Relaxed structures from a DFT study of gaseous GeCl(NMe2)2; name: chlorobis(dimethylamido)germanium

They can include metastable forms and fragments. An ion may have rearranged or come apart. Learned potentials proposed many of the starting structures.

The neutral form of GeCl(NMe2)2 (4 C, 1 Cl, 1 Ge, 12 H and 2 N atoms, doublet), relaxed in ωB97X-D3(BJ):
20
pbc="F F F"
Ge -1.198 0.102 -0.132
Cl -2.269 -1.433 1.027
C 0.955 1.775 0.656
N -0.147 0.944 1.115
C -0.676 1.335 2.409
H 0.681 2.846 0.605
H 1.806 1.679 1.353
H 1.286 1.447 -0.34
H -1.507 0.677 2.697
H 0.114 1.242 3.175
H -1.031 2.384 2.417
C 0.912 -1.678 -0.693
N -0.007 -0.708 -1.277
C -0.509 -1.124 -2.578
H 1.271 -1.321 0.283
H 0.444 -2.671 -0.545
H 1.787 -1.807 -1.355
H -1.035 -2.098 -2.547
H -1.206 -0.372 -2.979
H 0.329 -1.218 -3.292

The cation of GeCl(NMe2)2 (4 C, 1 Cl, 1 Ge, 12 H and 2 N atoms, charge +1, singlet), relaxed in ωB97X-D3(BJ):
20
pbc="F F F"
Ge -0.85 0.279 -0.267
Cl -2.734 0.906 -0.859
C 1.263 1.004 1.472
N -0.162 1.079 1.121
C -0.979 1.892 2.032
H 1.849 0.553 0.662
H 1.406 0.421 2.396
H 1.642 2.025 1.634
H -2.027 1.915 1.707
H -0.595 2.923 2.053
H -0.935 1.469 3.048
C 1.049 -1.765 -0.746
N -0.111 -0.991 -1.206
C -0.617 -1.368 -2.533
H 1.942 -1.522 -1.344
H 0.828 -2.837 -0.858
H 1.26 -1.575 0.314
H 0.172 -1.22 -3.287
H -0.915 -2.428 -2.527
H -1.487 -0.76 -2.811

The anion of GeCl(NMe2)2 (4 C, 1 Cl, 1 Ge, 12 H and 2 N atoms, charge -1, singlet), relaxed in ωB97X-D3(BJ):
20
pbc="F F F"
Ge -0.837 -0.85 0.672
Cl -2.546 -0.845 -1
C 0.584 1.515 1.309
N -0.613 1.075 0.63
C -1.765 1.831 1.063
H 1.45 0.923 0.972
H 0.53 1.426 2.422
H 0.794 2.584 1.089
H -2.665 1.48 0.534
H -1.638 2.911 0.836
H -1.963 1.757 2.161
C 1.013 -2.584 -0.619
N 0.656 -1.197 -0.452
C 0.869 -0.433 -1.66
H 2.1 -2.704 -0.82
H 0.473 -3.076 -1.461
H 0.779 -3.15 0.298
H 1.948 -0.403 -1.931
H 0.32 -0.856 -2.53
H 0.512 0.596 -1.511
